Relaxed structures from a DFT study of one H2 molecule in phosphosilicate glass with one P to eight Si (modelled as Si32P4O74)

They can include metastable forms, forms that only their symmetry keeps from distorting, and reference structures, such as a clean host or a free molecule. Many lattices were held, and may come from another functional. Learned potentials proposed many of the starting structures, and made any amorphous part.

A cell of the film with one added H2 (2 H, 74 O, 4 P and 32 Si atoms), relaxed in r2SCAN+rVV10:
112
Lattice="11.4814 -0.0971 -0.2241 -0.0976 11.6864 0.1578 -0.2229 0.1594 11.5289" pbc="T T T"
O 10.447 3.425 -0.156
Si 5.278 0.999 -0.039
O 9.033 8.343 0.022
Si 3.535 8.144 0.157
O 7.86 3.555 0.297
Si 11.315 2.183 0.363
Si 9.266 4.352 0.449
O 10.32 0.894 0.508
O 8.358 10.871 0.855
O 2.253 0.115 0.99
P 5.882 7.045 1.03
O 4.313 7.01 1.07
O 6.418 8.402 1.104
O 3.145 9.364 1.107
O 1.563 4.844 1.204
O 0.389 8.268 1.322
O 5.566 1.016 1.555
O 10.606 10.396 1.647
P 9.548 11.535 1.65
O 9.571 4.736 1.971
O 0.459 2.679 2.053
Si 2.665 10.565 2.055
O 6.39 6.15 2.188
P 1.498 3.855 2.265
O 2.822 3.049 2.514
Si 0.079 9.335 2.483
H 7.93 8.519 2.627
O 9.259 0.412 2.774
O 5.309 3.908 2.844
Si 5.139 0.408 2.996
O 1.441 10.05 2.968
O 3.865 11.007 3.01
H 8.402 8.711 3.168
Si 6.244 5.088 3.426
Si 4.082 3.12 3.548
O 10.854 8.507 3.468
Si 9.28 4.808 3.552
O 1.086 4.437 3.661
O 7.708 4.568 3.81
O 4.565 1.631 3.904
O 6.246 11.344 3.9
O 9.695 6.251 4.127
O 10.166 3.665 4.271
Si 10.668 7.425 4.633
O 3.614 3.964 4.84
O 5.545 5.695 4.762
O 0.801 2.162 4.944
Si 0.256 3.683 4.856
O 3.132 6.638 5.125
O 8.066 9.9 5.229
O 0.583 6.902 5.333
Si 7.035 11.14 5.273
Si 4.104 5.392 5.467
O 7.786 0.855 5.551
O 10.036 8.222 5.872
O 1.962 8.981 5.887
O 10.356 0.882 5.966
Si 1.976 7.366 6.005
Si 0.464 1.236 6.243
O 0.506 4.382 6.292
O 1.159 11.535 6.256
Si 8.692 8.938 6.371
O 6.03 10.777 6.517
Si 8.931 1.353 6.553
O 3.62 10.888 6.66
O 8.797 2.942 6.768
O 7.657 7.755 6.778
Si 2.086 10.322 6.756
O 4.051 5.144 7.068
O 4.728 8.642 7.121
P 4.848 10.093 7.232
O 0.84 2.141 7.563
O 2.13 6.863 7.551
O 9.105 9.836 7.634
O 8.509 5.362 7.675
Si 0.595 3.745 7.798
O 8.812 0.66 8.025
Si 7.737 6.743 8.031
Si 9.044 3.887 8.061
Si 2.954 5.612 8.195
O 10.657 3.901 8.345
O 1.756 9.961 8.298
O 1.86 4.444 8.534
O 6.271 6.438 8.613
Si 9.529 11.021 8.624
O 11.123 11.308 8.572
O 4.97 10.633 8.695
O 8.585 7.525 9.155
O 8.178 3.285 9.305
O 3.845 5.947 9.52
Si 0.972 10.766 9.455
Si 5.431 5.779 9.809
O 2.059 0.223 9.854
O 5.79 4.218 9.942
O 9.227 10.629 10.136
Si 5.223 10.113 10.219
O 10.893 7.322 10.331
O 6.794 9.824 10.342
Si 6.988 3.243 10.41
O 4.281 8.827 10.496
Si 9.298 7.301 10.568
O 6.283 1.808 10.662
O 0.566 9.793 10.664
O 0.865 2.142 11.141
O 8.893 5.855 11.118
O 1.986 7.634 11.081
Si 8.179 9.943 11.146
Si 2.16 1.157 11.167
O 3.618 1.881 11.172
O 5.96 6.443 11.226
O 4.796 11.301 11.207
Si 0.532 8.299 11.285

A cell of the film with one added H2 (2 H, 74 O, 4 P and 32 Si atoms), relaxed in r2SCAN+rVV10:
112
Lattice="11.4814 -0.0971 -0.2241 -0.0976 11.6864 0.1578 -0.2229 0.1594 11.5289" pbc="T T T"
O 10.361 3.314 -0.1
Si 5.229 1.043 -0.005
O 8.847 8.255 0.014
O 2.04 7.605 0.107
Si 11.31 2.105 0.329
O 7.766 3.62 0.282
O 10.452 0.7 0.413
Si 9.214 4.311 0.456
Si 3.448 8.263 0.501
O 8.337 10.841 0.791
O 2.175 0.113 0.873
P 5.866 7.141 1.13
O 1.741 4.595 1.156
O 6.403 8.499 1.173
O -0.005 9.016 1.24
O 4.306 7.104 1.297
P 9.402 0.089 1.445
O 3.177 9.468 1.515
O 5.517 1.018 1.589
H 0.432 6.252 1.805
H 11.35 6.564 1.846
O 0.483 2.537 2.029
O 9.484 4.696 1.977
O 8.719 1.104 2.23
Si 2.531 10.774 2.192
P 1.547 3.682 2.269
O 6.455 6.255 2.26
Si 11.312 9.622 2.441
O 10.166 10.778 2.43
O 2.823 2.859 2.674
O 5.204 4.081 2.822
Si 5.111 0.51 3.076
O 1.233 10.4 3.078
O 3.623 11.388 3.18
Si 6.212 5.173 3.462
O 10.836 8.534 3.482
Si 4.116 3.183 3.619
O 1.055 4.376 3.59
Si 9.211 4.812 3.551
O 7.646 4.575 3.855
O 4.819 1.799 4.021
O 6.107 11.26 3.957
O 9.632 6.284 4.053
O 10.124 3.712 4.296
Si 10.618 7.424 4.608
Si 0.221 3.709 4.833
O 5.526 5.769 4.811
O 0.72 2.177 4.927
O 3.598 4.025 4.889
O 3.087 6.677 5.122
O 7.978 9.811 5.156
O 0.532 6.896 5.304
Si 6.946 11.05 5.305
Si 4.08 5.461 5.503
O 7.742 0.749 5.569
O 1.883 9.01 5.806
O 9.966 8.164 5.87
O 10.301 0.864 5.963
Si 1.913 7.395 5.98
Si 0.403 1.264 6.231
O 1.146 11.594 6.205
O 0.506 4.414 6.259
Si 8.627 8.903 6.34
Si 8.868 1.303 6.57
O 6.032 10.66 6.616
O 3.625 10.858 6.574
Si 2.065 10.358 6.656
O 8.701 2.892 6.768
O 7.577 7.762 6.809
O 4.015 5.227 7.105
O 4.612 8.566 7.084
P 4.773 10.009 7.239
O 0.762 2.18 7.548
O 2.055 6.916 7.536
O 9.071 9.861 7.544
O 8.347 5.326 7.626
Si 0.533 3.792 7.774
Si 8.944 3.879 8.03
O 8.778 0.635 8.058
Si 7.69 6.745 8.056
Si 2.888 5.68 8.207
O 1.757 10.02 8.197
O 10.568 3.949 8.28
O 1.789 4.502 8.526
Si 9.495 10.977 8.61
O 11.084 11.302 8.561
O 6.244 6.554 8.736
O 4.793 10.505 8.722
O 8.686 7.458 9.106
O 8.095 3.303 9.299
Si 1.009 10.843 9.356
O 3.764 6.035 9.542
O 2.076 0.337 9.722
Si 5.347 5.866 9.876
O 5.71 4.298 9.955
O 9.164 10.471 10.085
O 6.666 9.804 10.338
Si 5.086 10.104 10.28
Si 6.9 3.3 10.403
O 10.879 7.474 10.493
Si 9.285 7.283 10.583
O 0.744 9.855 10.563
O 6.212 1.863 10.674
O 4.081 8.906 10.726
Si 2.135 1.202 11.087
O 0.832 2.175 11.05
O 8.964 5.801 11.086
Si 8.073 9.878 11.121
O 3.578 1.938 11.2
O 4.732 11.361 11.203
O 5.843 6.515 11.316
Si 0.426 8.559 11.436

A cell of the film with one added H2 (2 H, 74 O, 4 P and 32 Si atoms), relaxed in r2SCAN+rVV10:
112
Lattice="11.5251 -0.2075 0.1174 -0.204 11.3472 0.2688 0.1155 0.2684 11.8634" pbc="T T T"
O 8.984 0.085 0.343
Si 1.609 0.392 0.266
O 1.057 5.919 0.307
Si 7.179 7.139 0.399
P 7.613 0.772 0.731
O 9.693 3.16 0.813
O 7.853 5.917 1.205
O 1.593 10.301 1.25
O 2.025 1.598 1.268
Si 3.104 2.812 1.277
O 7.297 8.472 1.335
O 6.476 10.964 1.452
Si 1.89 5.712 1.666
O 3.095 6.802 1.707
O 2.44 4.205 1.767
O 4.787 8.952 1.932
O 7.985 1.529 2.072
Si 6.307 9.483 2.126
Si 9.114 2.716 2.236
O 4.264 2.482 2.37
O 0.044 8.493 2.56
Si 1.22 9.602 2.65
Si 8.362 5.618 2.702
Si 3.725 7.953 2.653
O 8.46 4.009 2.93
O 0.847 5.963 2.861
O 9.783 6.333 2.873
O 10.3 2.122 3.151
O 2.534 8.872 3.245
Si 11.232 6.836 3.334
O 0.799 10.798 3.65
O 6.635 9.694 3.692
O 7.28 6.105 3.817
Si 4.648 2.824 3.901
O 4.453 7.215 3.883
O 5.402 4.244 4.006
O 5.664 1.726 4.495
O 0.882 2.881 4.498
Si 10.885 2.082 4.651
O 3.298 2.748 4.83
Si 6.457 5.144 4.847
O 11.234 6.912 4.934
O 10.999 0.543 5.164
Si 0.434 10.96 5.201
Si 6.612 9.662 5.311
P 2.013 3.346 5.492
Si 4.688 7.31 5.471
O 9.978 3.017 5.601
O 7.545 4.3 5.678
O 2.057 4.776 5.723
O 5.511 8.626 5.843
O 8.093 9.201 5.767
O 0.014 9.536 5.812
Si 6.279 1.267 5.92
O 5.572 6.025 5.887
O 6.197 11.021 6.067
O 1.717 11.438 6.077
O 7.786 1.789 6.197
O 3.236 7.488 6.171
Si 8.546 3.21 6.33
Si 11.314 7.765 6.268
O 1.767 2.473 6.794
O 9.887 7.693 7.016
O 5.328 1.862 7.098
O 0.973 7.359 7.072
Si 1.776 0.883 7.214
Si 8.804 8.891 7.178
P 2.463 7.238 7.495
O 9.494 10.269 7.689
O 8.836 3.673 7.85
O 0.397 0.42 7.945
O 2.969 0.542 8.212
O 2.87 6.058 8.233
O 7.741 8.426 8.278
O 2.699 8.569 8.328
Si 5.241 2.428 8.627
O 7.553 5.826 8.688
Si 10.605 10.495 8.822
O 3.896 3.292 8.947
O 6.502 3.362 8.919
Si 7.829 4.264 8.985
O 11.205 8.981 9.11
Si 7.26 7.293 9.292
O 5.658 7.471 9.451
O 5.086 1.136 9.607
Si 3.691 0.33 9.651
O 0.59 7.046 9.824
Si 2.907 8.851 9.926
O 3.867 10.117 10.095
O 9.947 10.975 10.195
Si 3.54 4.127 10.288
O 2.01 4.638 10.258
P 0.116 8.467 10.325
O 8.486 4.201 10.45
H 7.277 10.226 10.418
H 6.659 10.643 10.386
O 10.133 2.148 10.455
O 4.626 5.287 10.505
O 1.466 9.229 10.604
O 11.004 4.64 10.711
Si 0.848 5.654 10.694
Si 4.851 6.846 10.708
O 2.646 0.741 10.805
O 7.922 7.514 10.769
O 3.433 7.603 10.769
Si 10.282 0.688 11.116
Si 9.836 3.612 11.072
O 10.695 8.282 11.541
O 7.177 1.903 11.564
O 3.753 3.215 11.627
O 0.165 0.803 11.754
O 5.713 7.084 12.055

A cell of the film with one added H2 (2 H, 74 O, 4 P and 32 Si atoms), relaxed in r2SCAN+rVV10:
112
Lattice="11.5251 -0.2075 0.1174 -0.204 11.3472 0.2688 0.1155 0.2684 11.8634" pbc="T T T"
O 8.976 0.076 0.33
Si 1.61 0.385 0.271
O 1.054 5.92 0.308
Si 7.182 7.137 0.405
P 7.608 0.763 0.721
O 9.686 3.16 0.813
O 7.859 5.913 1.204
O 1.601 10.291 1.249
O 2.04 1.586 1.273
Si 3.108 2.809 1.269
O 7.296 8.466 1.346
O 6.472 10.953 1.44
Si 1.888 5.708 1.665
O 3.096 6.795 1.708
O 2.435 4.199 1.759
O 4.785 8.947 1.938
O 7.978 1.523 2.061
Si 6.305 9.479 2.132
Si 9.105 2.711 2.234
O 4.276 2.492 2.357
O 0.043 8.484 2.557
Si 1.22 9.594 2.647
Si 8.362 5.613 2.703
Si 3.724 7.946 2.656
O 8.45 4.002 2.93
O 0.85 5.956 2.864
O 9.785 6.32 2.879
O 10.289 2.116 3.15
O 2.531 8.862 3.249
Si 11.234 6.829 3.336
O 0.794 10.792 3.644
O 6.634 9.703 3.696
O 7.279 6.106 3.814
Si 4.649 2.825 3.892
O 4.453 7.208 3.885
O 5.407 4.242 4.01
O 5.653 1.719 4.49
O 0.878 2.887 4.488
Si 10.883 2.083 4.647
O 3.292 2.751 4.811
Si 6.458 5.147 4.848
O 11.235 6.913 4.936
O 11.002 0.545 5.161
Si 0.436 10.96 5.195
Si 6.609 9.666 5.316
P 2.011 3.35 5.479
Si 4.688 7.309 5.473
O 9.981 3.02 5.601
O 7.552 4.31 5.68
O 2.057 4.78 5.712
O 5.51 8.626 5.842
O 8.091 9.21 5.775
O 0.016 9.538 5.813
Si 6.274 1.27 5.916
O 5.575 6.026 5.889
O 6.19 11.023 6.074
O 1.723 11.44 6.065
O 7.785 1.793 6.168
O 3.236 7.488 6.171
Si 8.546 3.21 6.324
Si 11.314 7.767 6.269
O 1.769 2.475 6.781
O 9.886 7.698 7.016
O 5.33 1.875 7.095
O 0.974 7.363 7.074
Si 1.783 0.886 7.202
Si 8.806 8.898 7.184
P 2.464 7.241 7.496
O 9.504 10.274 7.69
O 0.405 0.423 7.934
O 8.827 3.659 7.85
O 2.974 0.547 8.203
O 2.87 6.062 8.235
O 7.745 8.441 8.29
O 2.704 8.574 8.327
H 7.846 0.454 8.579
Si 5.231 2.445 8.622
O 7.581 5.835 8.692
Si 10.621 10.495 8.82
O 3.883 3.308 8.931
O 6.482 3.394 8.916
Si 7.827 4.266 8.983
O 11.218 8.979 9.101
H 7.455 0.56 9.206
Si 7.271 7.298 9.298
O 5.666 7.462 9.453
Si 3.686 0.339 9.648
O 5.067 1.165 9.617
O 0.595 7.048 9.822
Si 2.915 8.86 9.924
O 3.873 10.128 10.091
O 9.985 10.968 10.203
Si 3.529 4.131 10.281
O 1.997 4.638 10.255
P 0.124 8.47 10.321
O 8.479 4.185 10.448
O 10.146 2.145 10.462
O 4.613 5.29 10.511
O 1.473 9.233 10.602
O 10.992 4.649 10.714
Si 0.84 5.657 10.696
Si 4.853 6.846 10.71
O 2.626 0.736 10.796
O 7.925 7.527 10.776
O 3.443 7.615 10.77
Si 10.291 0.684 11.123
Si 9.835 3.609 11.072
O 10.7 8.287 11.535
O 7.17 1.888 11.551
O 3.742 3.211 11.614
O 0.16 0.801 11.787
O 5.718 7.079 12.058

A cell of the film with one added H2 (2 H, 74 O, 4 P and 32 Si atoms), relaxed in r2SCAN+rVV10:
112
Lattice="11.5251 -0.2075 0.1174 -0.204 11.3472 0.2688 0.1155 0.2684 11.8634" pbc="T T T"
O 8.994 0.092 0.332
Si 1.623 0.367 0.258
O 1.057 5.934 0.316
Si 7.177 7.132 0.42
P 7.62 0.764 0.729
O 9.69 3.174 0.817
O 7.85 5.903 1.215
O 2.019 1.581 1.26
Si 3.092 2.801 1.27
O 1.616 10.281 1.252
O 7.295 8.455 1.371
O 6.497 10.946 1.458
Si 1.887 5.703 1.673
O 3.103 6.781 1.72
O 2.42 4.189 1.762
O 4.781 8.944 1.92
O 7.988 1.529 2.066
Si 6.299 9.475 2.144
Si 9.116 2.715 2.238
O 4.259 2.478 2.359
O 0.06 8.482 2.563
Si 8.365 5.612 2.712
Si 3.734 7.94 2.655
Si 1.238 9.591 2.654
H 9.53 10.03 2.848
O 8.465 4.003 2.943
O 0.846 5.95 2.87
O 9.784 6.333 2.873
O 10.303 2.116 3.146
Si 11.235 6.829 3.338
O 2.544 8.853 3.257
H 9.265 10.317 3.483
O 6.574 9.691 3.72
O 0.829 10.793 3.65
O 7.284 6.098 3.828
Si 4.645 2.819 3.889
O 4.476 7.215 3.884
O 5.399 4.24 3.996
O 5.662 1.723 4.486
O 0.877 2.889 4.498
Si 10.886 2.077 4.647
O 3.294 2.741 4.816
Si 6.452 5.133 4.847
O 11.229 6.906 4.938
O 11.01 0.539 5.156
Si 0.446 10.957 5.196
Si 6.57 9.659 5.339
P 2.016 3.346 5.485
Si 4.68 7.294 5.478
O 9.968 3.001 5.599
O 7.534 4.28 5.678
O 2.069 4.777 5.714
O 8.058 9.212 5.785
O 0.018 9.533 5.804
Si 6.261 1.27 5.92
O 5.566 6.008 5.89
O 5.488 8.61 5.884
O 6.149 11.02 6.089
O 1.723 11.435 6.08
O 7.777 1.77 6.197
O 3.215 7.458 6.155
Si 8.538 3.192 6.329
Si 11.306 7.767 6.267
O 1.772 2.475 6.788
O 9.875 7.704 7.008
O 5.315 1.895 7.086
O 0.96 7.361 7.08
Si 1.781 0.886 7.213
Si 8.796 8.904 7.183
P 2.453 7.229 7.489
O 9.502 10.283 7.667
O 8.828 3.661 7.847
O 0.399 0.434 7.943
O 2.974 0.547 8.211
O 2.854 6.053 8.236
O 7.755 8.451 8.31
O 2.712 8.565 8.31
Si 5.231 2.452 8.619
O 7.594 5.842 8.699
Si 10.601 10.512 8.811
O 3.879 3.303 8.944
O 6.483 3.4 8.909
Si 7.832 4.269 8.983
O 11.201 9 9.11
Si 7.279 7.302 9.312
O 5.673 7.459 9.46
Si 3.714 0.331 9.642
O 5.097 1.153 9.592
O 0.593 7.071 9.834
Si 2.927 8.859 9.905
O 3.9 10.117 10.062
O 9.921 11 10.17
Si 3.522 4.133 10.288
O 1.992 4.648 10.264
P 0.132 8.499 10.326
O 8.481 4.178 10.448
O 10.178 2.164 10.471
O 4.61 5.29 10.514
O 1.488 9.258 10.577
O 10.986 4.679 10.719
Si 0.84 5.676 10.702
Si 4.853 6.845 10.713
O 2.674 0.722 10.808
O 7.927 7.526 10.794
O 3.442 7.616 10.763
Si 10.294 0.689 11.107
Si 9.842 3.622 11.078
O 7.17 1.883 11.56
O 3.735 3.212 11.619
O 10.725 8.332 11.554
O 0.18 0.754 11.734
O 5.713 7.077 12.064

A cell of the film with one added H2 (2 H, 74 O, 4 P and 32 Si atoms), relaxed in r2SCAN+rVV10:
112
Lattice="11.5251 -0.2075 0.1174 -0.204 11.3472 0.2688 0.1155 0.2684 11.8634" pbc="T T T"
Si 1.633 0.374 0.261
O 1.069 5.944 0.311
O 9.015 0.092 0.354
Si 7.17 7.125 0.416
P 7.63 0.758 0.722
O 9.674 3.161 0.829
O 7.836 5.892 1.212
O 2.04 1.582 1.267
Si 3.104 2.81 1.269
O 1.603 10.284 1.252
O 7.29 8.447 1.367
O 6.497 10.94 1.428
Si 1.894 5.712 1.669
O 3.107 6.793 1.713
O 2.427 4.197 1.76
O 4.78 8.96 1.932
O 7.97 1.519 2.069
Si 6.304 9.478 2.135
Si 9.098 2.705 2.248
O 4.282 2.5 2.348
O 0.038 8.489 2.572
Si 8.36 5.604 2.706
Si 3.728 7.951 2.655
Si 1.22 9.594 2.653
O 8.446 3.996 2.948
O 0.856 5.964 2.868
O 9.789 6.311 2.851
O 10.284 2.108 3.159
Si 11.228 6.826 3.334
O 2.53 8.857 3.253
O 0.803 10.798 3.646
O 6.617 9.711 3.702
O 7.292 6.106 3.826
Si 4.657 2.83 3.883
O 4.47 7.218 3.879
O 5.396 4.256 4.013
O 5.678 1.737 4.479
O 0.876 2.88 4.491
Si 10.881 2.077 4.655
O 3.296 2.725 4.793
Si 6.459 5.149 4.854
O 11.203 6.895 4.934
O 11.003 0.54 5.168
Si 0.433 10.954 5.197
Si 6.589 9.673 5.322
P 2.024 3.332 5.47
Si 4.685 7.312 5.47
O 9.975 3.012 5.607
O 7.541 4.297 5.686
O 2.086 4.763 5.698
O 8.066 9.206 5.782
O 0 9.527 5.792
Si 6.272 1.281 5.915
O 5.583 6.038 5.892
O 5.484 8.64 5.851
O 6.171 11.033 6.075
O 1.716 11.417 6.079
O 7.784 1.784 6.198
O 3.224 7.468 6.154
Si 8.543 3.205 6.334
Si 11.295 7.761 6.261
O 1.789 2.462 6.773
O 9.872 7.7 7.017
O 5.319 1.899 7.08
O 0.964 7.369 7.06
Si 1.782 0.877 7.209
Si 8.795 8.903 7.186
P 2.453 7.235 7.48
H 0.454 4.753 7.686
O 9.497 10.283 7.674
O 0.398 0.433 7.942
O 8.824 3.663 7.857
H 11.295 4.344 8.026
O 2.972 0.54 8.212
O 2.843 6.05 8.22
O 7.749 8.452 8.309
O 2.708 8.565 8.307
Si 5.231 2.449 8.615
O 7.58 5.841 8.697
Si 10.599 10.512 8.815
O 3.877 3.296 8.941
O 6.481 3.397 8.915
Si 7.825 4.272 8.99
O 11.197 8.998 9.109
Si 7.272 7.302 9.309
O 5.666 7.467 9.457
Si 3.718 0.325 9.64
O 5.101 1.147 9.584
O 0.586 7.066 9.828
Si 2.921 8.856 9.903
O 3.899 10.11 10.061
O 9.928 11.003 10.177
Si 3.521 4.133 10.281
O 1.99 4.648 10.261
P 0.127 8.494 10.324
O 10.166 2.169 10.473
O 8.479 4.192 10.454
O 4.611 5.29 10.498
O 1.484 9.254 10.574
Si 0.838 5.675 10.704
Si 4.847 6.845 10.707
O 2.69 0.719 10.816
O 10.983 4.68 10.762
O 7.921 7.521 10.791
O 3.434 7.609 10.757
Si 10.302 0.697 11.112
Si 9.832 3.623 11.091
O 7.201 1.879 11.542
O 3.738 3.217 11.615
O 10.722 8.325 11.553
O 0.196 0.782 11.724
O 5.704 7.078 12.059

A cell of the film with one added H2 (2 H, 74 O, 4 P and 32 Si atoms), relaxed in r2SCAN+rVV10:
112
Lattice="11.5251 -0.2075 0.1174 -0.204 11.3472 0.2688 0.1155 0.2684 11.8634" pbc="T T T"
Si 1.611 0.391 0.218
O 9.002 0.08 0.302
O 1.079 5.922 0.279
H 4.658 0.501 0.383
Si 7.203 7.076 0.393
H 4.296 -0.038 0.747
P 7.64 0.734 0.741
O 9.7 3.144 0.791
O 2.028 1.597 1.218
Si 3.117 2.799 1.242
O 7.874 5.846 1.189
O 1.622 10.302 1.207
O 7.333 8.393 1.348
O 6.579 10.888 1.489
Si 1.904 5.7 1.641
O 2.45 4.192 1.728
O 3.114 6.782 1.702
O 4.826 8.912 1.912
O 8.028 1.501 2.07
Si 6.353 9.413 2.137
Si 9.148 2.696 2.223
O 4.267 2.475 2.346
O 0.077 8.475 2.513
Si 3.748 7.936 2.64
Si 1.244 9.596 2.604
Si 8.387 5.589 2.693
O 0.856 5.941 2.833
O 8.504 3.984 2.937
O 9.796 6.332 2.854
O 10.346 2.11 3.123
O 2.562 8.876 3.207
Si 11.252 6.827 3.304
O 0.805 10.781 3.609
O 6.646 9.614 3.707
O 7.299 6.081 3.8
Si 4.661 2.807 3.874
O 4.467 7.212 3.883
O 5.423 4.223 3.977
O 5.672 1.703 4.468
O 0.902 2.878 4.486
Si 10.909 2.069 4.631
O 3.317 2.74 4.81
Si 6.471 5.12 4.828
O 11.263 6.913 4.903
O 11.019 0.529 5.137
Si 0.453 10.947 5.163
Si 6.622 9.625 5.323
P 2.035 3.338 5.477
Si 4.702 7.286 5.472
O 9.99 2.995 5.58
O 7.557 4.276 5.661
O 2.082 4.768 5.71
O 8.105 9.179 5.774
O 0.04 9.527 5.79
Si 6.288 1.245 5.894
O 5.582 5.992 5.869
O 5.529 8.59 5.875
O 6.198 10.998 6.046
O 1.74 11.434 6.026
O 7.797 1.762 6.166
O 3.25 7.466 6.167
Si 11.338 7.756 6.244
Si 8.558 3.182 6.308
O 1.793 2.46 6.775
O 9.913 7.678 6.995
O 5.342 1.848 7.072
O 0.989 7.349 7.056
Si 1.806 0.864 7.172
Si 8.832 8.874 7.176
P 2.475 7.223 7.49
O 9.525 10.258 7.663
O 8.841 3.643 7.831
O 0.431 0.404 7.911
O 3.011 0.504 8.148
O 2.874 6.042 8.23
O 7.785 8.415 8.294
O 2.714 8.553 8.325
Si 5.243 2.413 8.6
O 7.569 5.806 8.668
Si 10.637 10.486 8.794
O 3.897 3.282 8.909
O 6.505 3.345 8.901
Si 7.836 4.241 8.964
O 11.234 8.973 9.087
Si 7.288 7.27 9.287
O 5.686 7.462 9.446
Si 3.683 0.321 9.616
O 5.076 1.131 9.59
O 0.6 7.029 9.795
Si 2.919 8.837 9.925
O 3.862 10.114 10.1
O 2.01 4.614 10.242
O 9.974 10.973 10.161
Si 3.545 4.112 10.255
P 0.126 8.448 10.303
O 10.154 2.146 10.426
O 8.486 4.171 10.431
O 4.631 5.274 10.464
O 1.475 9.199 10.603
O 2.571 0.751 10.705
O 11.005 4.643 10.7
Si 0.858 5.643 10.674
Si 4.871 6.826 10.692
O 7.946 7.469 10.766
O 3.462 7.595 10.765
Si 10.299 0.684 11.083
Si 9.846 3.603 11.052
O 10.692 8.258 11.507
O 7.132 1.847 11.599
O 3.774 3.201 11.593
O 0.158 0.788 11.756
O 5.735 7.033 12.044

A cell of the film with one added H2 (2 H, 74 O, 4 P and 32 Si atoms), relaxed in r2SCAN+rVV10:
112
Lattice="11.5251 -0.2075 0.1174 -0.204 11.3472 0.2688 0.1155 0.2684 11.8634" pbc="T T T"
Si 1.585 0.388 0.286
O 1.027 5.934 0.331
O 8.96 0.096 0.365
Si 7.149 7.139 0.428
P 7.586 0.775 0.753
O 9.658 3.178 0.838
O 7.821 5.916 1.235
O 1.993 1.596 1.289
Si 3.067 2.815 1.296
O 1.569 10.298 1.273
O 7.266 8.471 1.365
O 6.453 10.965 1.478
Si 1.858 5.717 1.689
O 3.07 6.8 1.731
O 2.397 4.206 1.786
O 4.755 8.956 1.952
O 7.955 1.536 2.093
Si 6.276 9.485 2.152
Si 9.083 2.723 2.26
O 4.232 2.492 2.385
O 0.01 8.5 2.591
Si 8.332 5.621 2.731
Si 3.698 7.954 2.675
Si 1.193 9.604 2.675
O 0.819 5.971 2.885
O 9.753 6.335 2.898
O 8.429 4.012 2.962
O 10.271 2.128 3.17
O 2.503 8.867 3.27
Si 11.201 6.84 3.361
O 6.596 9.696 3.72
O 0.778 10.804 3.672
O 7.252 6.109 3.847
Si 4.617 2.829 3.916
O 4.431 7.22 3.904
O 5.372 4.248 4.027
O 5.632 1.73 4.511
O 0.849 2.892 4.52
Si 10.854 2.087 4.671
O 3.265 2.751 4.844
Si 6.425 5.146 4.873
O 11.202 6.914 4.961
O 10.971 0.548 5.182
Si 0.407 10.967 5.221
Si 6.574 9.666 5.339
P 1.984 3.354 5.51
Si 4.657 7.311 5.493
O 9.943 3.018 5.622
O 7.511 4.299 5.705
O 2.034 4.785 5.737
O 1.891 0.099 5.832
O 8.055 9.209 5.795
O -0.013 9.541 5.83
Si 6.242 1.273 5.939
O 5.539 6.025 5.912
O 5.477 8.627 5.874
O 6.153 11.025 6.091
O 7.752 1.787 6.217
O 3.2 7.487 6.185
Si 11.284 7.772 6.292
Si 8.513 3.207 6.354
O 1.741 2.484 6.813
O 9.857 7.704 7.04
O 5.291 1.878 7.112
O 0.942 7.367 7.098
Si 1.746 0.895 7.236
Si 8.774 8.901 7.203
P 2.434 7.243 7.513
O 9.465 10.281 7.704
O 8.804 3.668 7.874
O 0.363 0.441 7.965
O 2.937 0.551 8.236
O 2.84 6.064 8.254
O 7.719 8.438 8.312
O 2.678 8.576 8.342
Si 5.205 2.443 8.642
O 7.539 5.835 8.709
Si 10.573 10.513 8.84
O 6.462 3.382 8.933
O 3.857 3.301 8.965
Si 7.799 4.27 9.006
O 11.179 9.003 9.131
Si 7.239 7.298 9.32
O 5.636 7.47 9.476
O 5.059 1.149 9.621
Si 3.669 0.337 9.669
O 0.561 7.066 9.848
Si 2.889 8.861 9.939
O 3.854 10.124 10.102
O 9.906 10.996 10.207
Si 3.499 4.136 10.307
O 1.969 4.651 10.277
P 0.096 8.492 10.346
H 6.624 10.588 10.426
O 10.12 2.165 10.485
O 8.45 4.199 10.472
O 4.588 5.293 10.528
H 7.285 10.243 10.465
O 1.45 9.249 10.615
O 10.963 4.667 10.737
Si 0.813 5.673 10.718
Si 4.823 6.85 10.73
O 2.629 0.737 10.832
O 7.898 7.513 10.799
O 3.409 7.615 10.788
Si 10.257 0.698 11.136
Si 9.806 3.626 11.098
O 7.145 1.903 11.586
O 3.709 3.221 11.643
O 10.679 8.316 11.566
O 0.143 0.791 11.767
O 5.684 7.084 12.079
